Relaxed structures from a DFT study of these cases:
- the reaction Al* + F* + C2H6(g) → Al(C2H5)* + HF(g) at a top Al atom (originally bonded to 3 F and 3 O) on fluorinated α-Al2O3(0001), with 10.2 F per nm²
- the reaction Al(C2H5)* + 2 F* → Al vacancy + AlF2(C2H5)(g) at a top Al atom (originally bonded to 3 F and 3 O) on fluorinated α-Al2O3(0001), with 10.2 F per nm²
- the reaction Al* + 3 F* → Al vacancy + AlF3(g) at a top Al atom (originally bonded to 3 F and 3 O) on fluorinated α-Al2O3(0001), with 10.2 F per nm²
- the reaction Al* + 3 F* + C2H6(g) → Al vacancy + AlF2(C2H5)(g) + HF(g) at a top Al atom (originally bonded to 3 F and 3 O) on fluorinated α-Al2O3(0001), with 10.2 F per nm²
- gaseous AlF2(C2H5)
- the reaction Al* + F* + Zn(C2H5)2(g) → Al(C2H5)* + ZnF(C2H5)(g) at a top Al atom (originally bonded to 3 F and 3 O) on fluorinated α-Al2O3(0001), with 10.2 F per nm²
- the reaction Al* + 3 F* + Zn(C2H5)2(g) → Al vacancy + AlF2(C2H5)(g) + ZnF(C2H5)(g) at a top Al atom (originally bonded to 3 F and 3 O) on fluorinated α-Al2O3(0001), with 10.2 F per nm²
- a top Al atom (originally bonded to 3 F and 3 O) carrying 1 C2H5 (the surface has 1 F fewer) on fluorinated α-Al2O3(0001), with 10.2 F per nm²

They can include metastable forms and reference structures, such as a clean host or a free molecule. Learned potentials proposed many of the starting structures, and made any amorphous part.

A slab (Al56C2F27H5O70), relaxed in r2SCAN+rVV10 with the first 42 atoms held:
160
Lattice="12.5758 0 0 -6.2879 10.891 0 0 0 30" pbc="T T F"
F 8.126 1.446 6.001
F 3.639 3.002 6.001
F -0.848 4.56 6
F 7.23 6.113 6.001
F 2.74 7.672 6
F -1.755 9.225 6
F 6.331 10.783 6
Al 0.031 0.167 7.603
Al 8.114 1.724 7.604
Al 3.624 3.28 7.603
Al -0.867 4.836 7.604
Al 7.217 6.391 7.604
Al 2.726 7.947 7.604
Al -1.766 9.503 7.603
F 8.436 0.029 8.319
F 3.944 1.584 8.319
F -0.547 3.14 8.318
F 7.538 4.697 8.318
F 3.046 6.253 8.318
F -1.445 7.808 8.318
F 6.639 9.364 8.318
O 11.106 0.622 8.385
O 1.325 1.072 8.357
O 6.614 2.178 8.385
O 9.409 2.628 8.357
O 2.123 3.734 8.385
O 4.918 4.184 8.357
O -2.368 5.29 8.385
O 0.427 5.74 8.357
O 5.716 6.846 8.385
O -4.065 7.295 8.357
O 1.225 8.402 8.385
O 4.02 8.852 8.357
O -3.267 9.957 8.384
O -0.472 10.407 8.357
Al 5.508 1.033 9.221
Al 1.017 2.589 9.221
Al 9.102 4.145 9.221
Al 4.61 5.701 9.221
Al 0.118 7.257 9.221
Al -4.372 8.813 9.221
Al 3.712 10.369 9.221
Al 2.663 0.47 9.542
Al 10.747 2.026 9.542
Al 6.256 3.581 9.543
Al 1.764 5.137 9.543
Al -2.727 6.693 9.542
Al 5.357 8.249 9.542
Al 0.866 9.805 9.543
O 4.289 0.11 10.466
O 6.814 0.526 10.487
O 9.61 0.9 10.467
O -0.203 1.666 10.468
O 2.321 2.082 10.487
O 5.119 2.456 10.466
O 7.882 3.223 10.467
O 10.406 3.637 10.488
O 0.627 4.012 10.467
O 3.39 4.779 10.467
O 5.915 5.194 10.488
O 8.712 5.567 10.468
O -1.101 6.333 10.468
O 1.424 6.749 10.489
O 4.22 7.124 10.468
O 6.984 7.889 10.469
O -3.068 8.304 10.487
O -0.271 8.678 10.466
O 2.493 9.445 10.468
O 5.017 9.861 10.489
O -4.763 10.235 10.466
Al 0.015 0.011 11.295
Al 8.098 1.566 11.297
Al 3.608 3.122 11.296
Al -0.884 4.676 11.295
Al 7.201 6.232 11.296
Al 2.709 7.79 11.296
Al -1.782 9.346 11.294
Al 5.376 1.031 11.823
Al 0.886 2.586 11.821
Al 8.966 4.141 11.822
Al 4.478 5.698 11.82
Al -0.014 7.254 11.82
Al -4.505 8.809 11.819
Al 3.579 10.366 11.82
O 11.153 0.515 12.629
O 3.863 1.698 12.645
O 6.663 2.072 12.624
O 9.186 2.486 12.649
O 2.17 3.627 12.63
O 4.694 4.046 12.646
O -2.322 5.182 12.63
O 5.762 6.74 12.631
O 8.288 7.153 12.65
O 1.272 8.294 12.629
O -3.22 9.849 12.625
O -0.695 10.262 12.643
O 8.357 0.139 12.651
O 1.102 0.929 12.65
O -0.626 3.251 12.652
O 7.455 4.806 12.654
O 0.204 5.597 12.651
O 2.967 6.364 12.653
O -1.524 7.918 12.651
O 3.798 8.709 12.652
O 6.559 9.475 12.652
Al 2.735 0.571 13.58
Al 10.809 2.126 13.578
Al 6.313 3.676 13.588
Al 1.831 5.236 13.577
Al -2.661 6.795 13.577
Al 5.424 8.351 13.58
Al 0.928 9.91 13.58
Al 12.459 0.008 13.888
Al 7.957 1.56 13.892
Al 3.483 3.115 13.891
Al -1.015 4.673 13.889
Al 7.069 6.229 13.89
Al 2.576 7.786 13.889
Al -1.913 9.346 13.887
O 6.853 0.419 14.729
O 2.369 1.978 14.733
O 10.454 3.533 14.735
O 5.961 5.092 14.738
O 1.468 6.644 14.734
O -3.02 8.2 14.732
O 5.062 9.758 14.737
F 9.533 1.016 14.802
O -0.426 1.522 14.763
F 5.049 2.585 14.783
O 7.664 3.08 14.761
F 0.547 4.123 14.812
O 3.166 4.633 14.761
F 8.634 5.682 14.806
O -1.322 6.188 14.763
F 4.14 7.234 14.816
O 6.763 7.746 14.764
F -0.349 8.792 14.802
O 2.271 9.299 14.764
F -4.842 10.349 14.805
O -2.22 10.859 14.753
Al 0.869 2.428 15.512
Al 8.954 3.987 15.513
Al 4.458 5.538 15.513
Al -0.032 7.101 15.511
Al -4.519 8.657 15.511
Al 3.559 10.214 15.51
Al 5.359 0.848 15.591
F 0.871 2.67 17.123
F 8.949 4.261 17.12
F 4.446 5.761 17.127
F -0.047 7.381 17.116
F -4.523 8.935 17.116
F 3.523 10.496 17.116
C 5.363 1.16 17.486
H 6.425 3.083 17.508
H 7.482 1.687 17.701
H 4.39 1.568 17.788
H 5.434 0.196 18.004
C 6.496 2.088 17.954
H 6.482 2.228 19.037

A slab (Al56C2F27H5O70), relaxed in r2SCAN+rVV10 with the first 42 atoms held:
160
Lattice="12.5758 0 0 -6.2879 10.891 0 0 0 30" pbc="T T F"
F 8.126 1.446 6.001
F 3.639 3.002 6.001
F -0.848 4.56 6
F 7.23 6.113 6.001
F 2.74 7.672 6
F -1.755 9.225 6
F 6.331 10.783 6
Al 0.031 0.167 7.603
Al 8.114 1.724 7.604
Al 3.624 3.28 7.603
Al -0.867 4.836 7.604
Al 7.217 6.391 7.604
Al 2.726 7.947 7.604
Al -1.766 9.503 7.603
F 8.436 0.029 8.319
F 3.944 1.584 8.319
F -0.547 3.14 8.318
F 7.538 4.697 8.318
F 3.046 6.253 8.318
F -1.445 7.808 8.318
F 6.639 9.364 8.318
O 11.106 0.622 8.385
O 1.325 1.072 8.357
O 6.614 2.178 8.385
O 9.409 2.628 8.357
O 2.123 3.734 8.385
O 4.918 4.184 8.357
O -2.368 5.29 8.385
O 0.427 5.74 8.357
O 5.716 6.846 8.385
O -4.065 7.295 8.357
O 1.225 8.402 8.385
O 4.02 8.852 8.357
O -3.267 9.957 8.384
O -0.472 10.407 8.357
Al 5.508 1.033 9.221
Al 1.017 2.589 9.221
Al 9.102 4.145 9.221
Al 4.61 5.701 9.221
Al 0.118 7.257 9.221
Al -4.372 8.813 9.221
Al 3.712 10.369 9.221
Al 2.663 0.47 9.542
Al 10.747 2.025 9.543
Al 6.256 3.581 9.543
Al 1.764 5.137 9.542
Al -2.727 6.693 9.542
Al 5.357 8.249 9.543
Al 0.866 9.805 9.543
O 4.288 0.11 10.466
O 6.814 0.526 10.487
O 9.61 0.9 10.467
O -0.203 1.666 10.469
O 2.321 2.082 10.487
O 5.119 2.456 10.466
O 7.883 3.222 10.467
O 10.406 3.637 10.488
O 0.627 4.012 10.467
O 3.39 4.779 10.467
O 5.915 5.194 10.487
O 8.712 5.567 10.468
O -1.101 6.333 10.468
O 1.423 6.749 10.489
O 4.22 7.124 10.468
O 6.983 7.889 10.468
O -3.068 8.304 10.487
O -0.271 8.678 10.466
O 2.493 9.445 10.468
O 5.017 9.861 10.489
O -4.763 10.235 10.466
Al 0.015 0.01 11.296
Al 8.098 1.566 11.297
Al 3.609 3.122 11.295
Al -0.884 4.677 11.295
Al 7.201 6.232 11.296
Al 2.709 7.79 11.296
Al -1.782 9.346 11.294
Al 5.376 1.03 11.823
Al 0.886 2.586 11.821
Al 8.966 4.141 11.822
Al 4.478 5.699 11.82
Al -0.014 7.254 11.82
Al -4.506 8.809 11.82
Al 3.579 10.366 11.82
O 11.153 0.514 12.63
O 3.863 1.698 12.644
O 6.664 2.072 12.624
O 9.187 2.486 12.65
O 2.17 3.627 12.63
O 4.694 4.046 12.646
O -2.322 5.182 12.63
O 5.762 6.74 12.631
O 8.287 7.153 12.65
O 1.272 8.294 12.629
O -3.221 9.849 12.625
O -0.695 10.262 12.643
O 8.357 0.139 12.651
O 1.103 0.929 12.651
O -0.626 3.251 12.652
O 7.455 4.806 12.654
O 0.203 5.597 12.651
O 2.967 6.364 12.653
O -1.525 7.918 12.651
O 3.797 8.709 12.652
O 6.559 9.474 12.653
Al 2.736 0.572 13.579
Al 10.81 2.126 13.577
Al 6.313 3.676 13.588
Al 1.831 5.236 13.577
Al -2.661 6.794 13.578
Al 5.423 8.35 13.581
Al 0.928 9.909 13.58
Al 12.459 0.007 13.89
Al 7.957 1.56 13.893
Al 3.484 3.116 13.891
Al -1.015 4.674 13.889
Al 7.068 6.229 13.889
Al 2.576 7.785 13.89
Al -1.914 9.346 13.887
O 6.853 0.419 14.729
O 2.369 1.978 14.732
O 10.454 3.533 14.735
O 5.961 5.092 14.737
O 1.468 6.643 14.734
O -3.021 8.2 14.732
O 5.061 9.758 14.738
F 9.532 1.015 14.803
O -0.425 1.522 14.763
F 5.049 2.585 14.782
O 7.664 3.08 14.761
F 0.548 4.124 14.811
O 3.167 4.633 14.761
F 8.635 5.682 14.806
O -1.322 6.188 14.763
F 4.14 7.234 14.815
O 6.763 7.745 14.764
F -0.349 8.791 14.803
O 2.27 9.299 14.764
F -4.844 10.347 14.809
O -2.22 10.859 14.753
Al 0.87 2.429 15.511
Al 8.954 3.987 15.513
Al 4.458 5.538 15.513
Al -0.032 7.1 15.511
Al -4.519 8.656 15.512
Al 3.558 10.214 15.511
Al 5.359 0.848 15.591
F 0.875 2.675 17.122
F 8.948 4.259 17.12
F 4.447 5.762 17.127
F -0.046 7.382 17.117
F -4.518 8.924 17.119
F 3.518 10.497 17.116
C 5.359 1.165 17.485
H 6.366 3.118 17.492
H 7.462 1.754 17.694
H 4.376 1.545 17.789
C 6.466 2.129 17.946
H 5.46 0.206 18.006
H 6.448 2.276 19.027

A slab (Al56C2F27H5O70), relaxed in r2SCAN+rVV10 with the first 42 atoms held:
160
Lattice="12.5758 0 0 -6.2879 10.891 0 0 0 30" pbc="T T F"
F 8.126 1.446 6.001
F 3.639 3.002 6.001
F -0.848 4.56 6
F 7.23 6.113 6.001
F 2.74 7.672 6
F -1.755 9.225 6
F 6.331 10.783 6
Al 0.031 0.167 7.603
Al 8.114 1.724 7.604
Al 3.624 3.28 7.603
Al -0.867 4.836 7.604
Al 7.217 6.391 7.604
Al 2.726 7.947 7.604
Al -1.766 9.503 7.603
F 8.436 0.029 8.319
F 3.944 1.584 8.319
F -0.547 3.14 8.318
F 7.538 4.697 8.318
F 3.046 6.253 8.318
F -1.445 7.808 8.318
F 6.639 9.364 8.318
O 11.106 0.622 8.385
O 1.325 1.072 8.357
O 6.614 2.178 8.385
O 9.409 2.628 8.357
O 2.123 3.734 8.385
O 4.918 4.184 8.357
O -2.368 5.29 8.385
O 0.427 5.74 8.357
O 5.716 6.846 8.385
O -4.065 7.295 8.357
O 1.225 8.402 8.385
O 4.02 8.852 8.357
O -3.267 9.957 8.384
O -0.472 10.407 8.357
Al 5.508 1.033 9.221
Al 1.017 2.589 9.221
Al 9.102 4.145 9.221
Al 4.61 5.701 9.221
Al 0.118 7.257 9.221
Al -4.372 8.813 9.221
Al 3.712 10.369 9.221
Al 2.671 0.477 9.541
Al 10.75 2.031 9.539
Al 6.248 3.582 9.545
Al -2.726 6.693 9.538
Al 5.357 8.247 9.539
Al 0.869 9.806 9.538
Al 1.765 5.132 9.552
O 4.301 0.105 10.467
O 6.819 0.518 10.489
O 9.614 0.904 10.473
O -0.206 1.671 10.467
O 2.323 2.082 10.49
O 5.125 2.451 10.475
O 7.877 3.229 10.458
O 10.411 3.645 10.49
O 0.622 4.009 10.484
O 3.385 4.778 10.465
O 5.917 5.196 10.473
O 8.714 5.572 10.472
O -1.11 6.334 10.47
O 1.42 6.751 10.486
O 4.218 7.125 10.465
O 6.987 7.892 10.46
O -3.063 8.304 10.482
O -0.265 8.682 10.471
O 2.497 9.442 10.465
O 5.019 9.866 10.488
O -4.751 10.241 10.465
Al 0.03 0.018 11.28
Al 8.084 1.575 11.288
Al 3.608 3.121 11.331
Al -0.89 4.685 11.315
Al 7.186 6.232 11.29
Al 2.711 7.777 11.297
Al -1.778 9.346 11.282
Al 5.385 1.043 11.845
Al 0.897 2.606 11.841
Al 8.942 4.177 11.809
Al 4.459 5.687 11.826
Al -0.002 7.238 11.816
Al -4.487 8.801 11.809
Al 3.593 10.355 11.798
O 11.183 0.512 12.634
O 3.872 1.67 12.646
O 6.698 2.039 12.65
O 9.175 2.524 12.601
O 4.7 4.055 12.62
O 0.192 5.596 12.633
O 5.763 6.742 12.605
O 8.305 7.15 12.632
O -1.506 7.914 12.647
O 1.283 8.293 12.624
O 3.798 8.707 12.642
O 6.577 9.475 12.618
O -3.188 9.846 12.606
O 8.391 0.138 12.654
O 1.079 0.956 12.657
O -0.64 3.215 12.697
O 2.19 3.602 12.657
O 7.442 4.808 12.659
O -2.324 5.14 12.688
O 2.952 6.354 12.663
O -0.67 10.278 12.696
Al 10.718 2.096 13.441
Al 2.705 0.547 13.533
Al 5.44 8.333 13.544
Al 0.962 9.882 13.529
Al 6.271 3.66 13.643
Al -2.65 6.795 13.587
Al 1.809 5.188 13.663
Al 8.048 1.598 13.902
Al -0.947 4.652 13.944
Al 7.073 6.251 13.869
Al 2.595 7.761 13.892
Al -1.87 9.32 13.872
Al 6.224 10.847 13.883
Al 3.532 3.101 13.955
F 7.005 0.388 14.706
F 5.102 2.73 14.716
F 0.584 4.262 14.749
O 1.472 6.68 14.749
O 6.791 7.783 14.713
O -3.005 8.231 14.718
O 5.071 9.72 14.681
F -2.232 10.801 14.713
O 9.649 1.143 14.788
O 2.496 1.916 14.763
O 7.691 3.104 14.752
O 3.199 4.652 14.776
O 6 5.143 14.755
F 8.664 5.727 14.782
O -1.33 6.19 14.778
F 4.157 7.243 14.803
F -0.327 8.825 14.809
O 2.273 9.302 14.774
O 10.497 3.462 14.876
O -4.813 10.506 14.869
O -0.363 1.409 15.049
Al 3.577 10.301 15.311
Al 8.901 4.086 15.486
Al 4.487 5.544 15.526
Al -0.031 7.101 15.522
Al -4.527 8.776 15.452
Al 1.31 1.23 15.782
Al 10.839 1.864 16.155
F 10.327 0.082 16.838
F 8.793 4.373 17.088
F 4.45 5.838 17.132
F -0.051 7.385 17.129
F -4.529 8.87 17.091
F 1.268 1.334 17.408
H 0.256 3.94 17.399
H -1.285 4.812 17.369
C -1.485 2.692 17.877
C -0.725 4.024 17.876
H -0.927 1.942 18.449
H 10.134 2.807 18.392
H -0.548 4.378 18.893

A slab (Al56C2F27H5O70), relaxed in r2SCAN+rVV10 with the first 42 atoms held:
160
Lattice="12.5758 0 0 -6.2879 10.891 0 0 0 30" pbc="T T F"
F 8.126 1.446 6.001
F 3.639 3.002 6.001
F -0.848 4.56 6
F 7.23 6.113 6.001
F 2.74 7.672 6
F -1.755 9.225 6
F 6.331 10.783 6
Al 0.031 0.167 7.603
Al 8.114 1.724 7.604
Al 3.624 3.28 7.603
Al -0.867 4.836 7.604
Al 7.217 6.391 7.604
Al 2.726 7.947 7.604
Al -1.766 9.503 7.603
F 8.436 0.029 8.319
F 3.944 1.584 8.319
F -0.547 3.14 8.318
F 7.538 4.697 8.318
F 3.046 6.253 8.318
F -1.445 7.808 8.318
F 6.639 9.364 8.318
O 11.106 0.622 8.385
O 1.325 1.072 8.357
O 6.614 2.178 8.385
O 9.409 2.628 8.357
O 2.123 3.734 8.385
O 4.918 4.184 8.357
O -2.368 5.29 8.385
O 0.427 5.74 8.357
O 5.716 6.846 8.385
O -4.065 7.295 8.357
O 1.225 8.402 8.385
O 4.02 8.852 8.357
O -3.267 9.957 8.384
O -0.472 10.407 8.357
Al 5.508 1.033 9.221
Al 1.017 2.589 9.221
Al 9.102 4.145 9.221
Al 4.61 5.701 9.221
Al 0.118 7.257 9.221
Al -4.372 8.813 9.221
Al 3.712 10.369 9.221
Al 2.671 0.477 9.541
Al 10.75 2.03 9.539
Al 6.248 3.582 9.545
Al -2.726 6.693 9.537
Al 5.357 8.247 9.539
Al 0.869 9.806 9.538
Al 1.765 5.132 9.552
O 4.302 0.105 10.467
O 6.819 0.518 10.489
O 9.614 0.904 10.474
O -0.206 1.67 10.467
O 2.323 2.082 10.49
O 5.125 2.451 10.475
O 7.877 3.229 10.458
O 10.41 3.645 10.49
O 0.622 4.009 10.484
O 3.384 4.777 10.465
O 5.917 5.196 10.472
O 8.714 5.572 10.471
O -1.109 6.334 10.47
O 1.42 6.75 10.486
O 4.218 7.125 10.464
O 6.987 7.893 10.458
O -3.062 8.304 10.481
O -0.265 8.682 10.47
O 2.497 9.443 10.465
O 5.019 9.867 10.489
O -4.751 10.241 10.465
Al 0.031 0.019 11.281
Al 8.084 1.575 11.289
Al 3.608 3.121 11.331
Al -0.89 4.685 11.315
Al 7.186 6.232 11.288
Al 2.711 7.777 11.297
Al -1.777 9.346 11.281
Al 5.385 1.043 11.845
Al 0.897 2.606 11.842
Al 8.942 4.177 11.808
Al 4.459 5.687 11.826
Al -0.001 7.237 11.816
Al -4.487 8.802 11.808
Al 3.594 10.356 11.799
O 11.183 0.514 12.638
O 3.872 1.67 12.647
O 9.174 2.525 12.601
O 4.7 4.055 12.621
O 0.193 5.594 12.634
O 5.763 6.742 12.603
O 8.305 7.151 12.629
O -1.505 7.913 12.647
O 1.283 8.293 12.622
O 3.798 8.707 12.641
O 6.577 9.476 12.617
O -3.187 9.846 12.605
O 8.392 0.138 12.655
O 1.078 0.957 12.658
O 6.698 2.039 12.652
O -0.639 3.213 12.699
O 2.189 3.602 12.659
O 7.442 4.808 12.657
O -2.323 5.14 12.684
O 2.952 6.354 12.662
O -0.67 10.278 12.695
Al 10.715 2.099 13.443
Al 2.705 0.547 13.534
Al 5.441 8.333 13.541
Al 0.962 9.882 13.527
Al 6.272 3.66 13.644
Al -2.651 6.795 13.585
Al 1.809 5.188 13.665
Al 8.047 1.598 13.904
Al -0.946 4.652 13.942
Al 7.073 6.251 13.866
Al 2.596 7.76 13.89
Al -1.871 9.319 13.871
Al 6.224 10.848 13.886
Al 3.532 3.1 13.957
F 7.005 0.387 14.707
F 5.102 2.73 14.717
O 1.471 6.681 14.748
O 6.792 7.782 14.71
O -3.005 8.23 14.716
O 5.073 9.717 14.677
F -2.231 10.8 14.712
O 9.647 1.141 14.793
O 2.495 1.915 14.763
O 7.693 3.104 14.756
F 0.58 4.265 14.759
O 3.2 4.652 14.777
O 6.001 5.143 14.753
F 8.666 5.729 14.769
O -1.331 6.188 14.777
F 4.156 7.242 14.802
F -0.328 8.825 14.811
O 2.272 9.301 14.772
O 10.497 3.461 14.87
O -4.811 10.503 14.866
O -0.361 1.403 15.069
Al 3.578 10.296 15.307
Al 8.905 4.091 15.484
Al 4.489 5.544 15.526
Al -0.033 7.103 15.518
Al -4.526 8.774 15.451
Al 1.317 1.221 15.787
Al 10.828 1.854 16.166
F 10.341 0.063 16.834
F 8.789 4.424 17.077
F 4.457 5.835 17.133
F -0.055 7.362 17.129
F -4.533 8.873 17.089
F 1.307 1.307 17.415
H -1.546 3.777 17.809
C 10.996 2.688 17.9
H -0.576 2.385 18.224
H 8.968 2.567 18.722
C 9.985 2.276 18.982
H 9.999 1.199 19.151
H 10.225 2.757 19.932

A slab (Al56C2F27H5O70), relaxed in r2SCAN+rVV10 with the first 42 atoms held:
160
Lattice="12.5758 0 0 -6.2879 10.891 0 0 0 30" pbc="T T F"
F 8.126 1.446 6.001
F 3.639 3.002 6.001
F -0.848 4.56 6
F 7.23 6.113 6.001
F 2.74 7.672 6
F -1.755 9.225 6
F 6.331 10.783 6
Al 0.031 0.167 7.603
Al 8.114 1.724 7.604
Al 3.624 3.28 7.603
Al -0.867 4.836 7.604
Al 7.217 6.391 7.604
Al 2.726 7.947 7.604
Al -1.766 9.503 7.603
F 8.436 0.029 8.319
F 3.944 1.584 8.319
F -0.547 3.14 8.318
F 7.538 4.697 8.318
F 3.046 6.253 8.318
F -1.445 7.808 8.318
F 6.639 9.364 8.318
O 11.106 0.622 8.385
O 1.325 1.072 8.357
O 6.614 2.178 8.385
O 9.409 2.628 8.357
O 2.123 3.734 8.385
O 4.918 4.184 8.357
O -2.368 5.29 8.385
O 0.427 5.74 8.357
O 5.716 6.846 8.385
O -4.065 7.295 8.357
O 1.225 8.402 8.385
O 4.02 8.852 8.357
O -3.267 9.957 8.384
O -0.472 10.407 8.357
Al 5.508 1.033 9.221
Al 1.017 2.589 9.221
Al 9.102 4.145 9.221
Al 4.61 5.701 9.221
Al 0.118 7.257 9.221
Al -4.372 8.813 9.221
Al 3.712 10.369 9.221
Al 2.668 0.476 9.542
Al 10.751 2.03 9.538
Al 6.246 3.581 9.546
Al 1.767 5.134 9.548
Al -2.728 6.692 9.539
Al 5.358 8.246 9.542
Al 0.87 9.807 9.536
O 4.298 0.104 10.468
O 6.817 0.516 10.48
O 9.614 0.904 10.468
O -0.206 1.671 10.462
O 2.322 2.082 10.49
O 5.117 2.451 10.473
O 7.875 3.234 10.455
O 10.41 3.65 10.486
O 0.627 4.012 10.476
O 3.384 4.781 10.464
O 5.917 5.195 10.479
O 8.713 5.573 10.478
O -1.108 6.335 10.468
O 1.422 6.755 10.488
O 4.222 7.125 10.469
O 6.991 7.885 10.472
O -3.065 8.3 10.488
O -0.264 8.684 10.471
O 2.499 9.44 10.466
O 5.021 9.863 10.486
O -4.753 10.236 10.466
Al 0.028 0.017 11.283
Al 8.081 1.576 11.276
Al 3.603 3.124 11.332
Al -0.882 4.682 11.301
Al 7.184 6.226 11.306
Al 2.717 7.779 11.303
Al -1.778 9.347 11.281
Al 5.372 1.042 11.843
Al 0.897 2.602 11.838
Al 8.947 4.176 11.81
Al 4.46 5.692 11.827
Al 0.008 7.248 11.81
Al -4.491 8.795 11.818
Al 3.592 10.356 11.797
O 8.38 0.137 12.634
O 11.185 0.502 12.622
O 6.688 2.038 12.626
O 9.18 2.529 12.592
O 4.691 4.057 12.616
O 0.196 5.606 12.625
O 5.77 6.734 12.619
O -1.494 7.924 12.642
O 1.288 8.302 12.632
O 3.804 8.71 12.649
O 6.572 9.464 12.627
O -3.191 9.842 12.61
O 1.073 0.951 12.65
O 3.857 1.667 12.653
O -0.635 3.222 12.675
O 2.185 3.607 12.655
O 7.452 4.808 12.681
O -2.33 5.153 12.692
O 2.957 6.364 12.667
O 8.315 7.134 12.667
O -0.675 10.281 12.696
Al 2.685 0.542 13.546
Al 10.738 2.084 13.453
Al 0.964 9.89 13.531
Al 6.241 3.65 13.625
Al -2.621 6.81 13.568
Al 5.442 8.329 13.564
Al 1.814 5.206 13.657
Al 8.04 1.585 13.869
Al -0.93 4.669 13.914
Al 7.076 6.227 13.901
Al 2.608 7.793 13.905
Al -1.872 9.33 13.872
Al 6.211 10.843 13.887
Al 3.501 3.091 13.963
F 6.989 0.393 14.692
O 9.634 1.18 14.739
F 5.073 2.722 14.711
O 7.626 3.081 14.717
F 0.588 4.289 14.741
O 6.794 7.766 14.73
O -2.998 8.22 14.715
O 5.065 9.72 14.71
F -2.243 10.802 14.72
O 2.457 1.916 14.773
O 10.544 3.485 14.819
O 3.185 4.651 14.777
O 5.978 5.128 14.76
O -1.322 6.202 14.766
O 1.482 6.702 14.751
F 4.158 7.243 14.815
F -0.324 8.836 14.812
O 2.299 9.346 14.785
O -4.822 10.489 14.855
O -0.396 1.402 15.027
F 8.627 5.599 15.019
Al 3.594 10.39 15.328
Al 8.925 3.904 15.431
Al 4.47 5.541 15.524
Al -0.026 7.116 15.512
Al -4.522 8.773 15.452
Al 1.264 1.216 15.792
Al 10.854 2.049 16.238
F 10.332 0.287 16.849
F 9.197 2.952 16.839
F 4.456 5.814 17.137
F -0.051 7.373 17.126
F -4.502 8.757 17.093
H 0.341 3.215 17.167
H -1.548 4.983 17.226
F 1.417 0.982 17.4
C -0.655 2.993 17.581
C -1.25 4.329 18.057
H -0.439 2.365 18.449
H -0.535 4.91 18.643
H -2.134 4.175 18.677
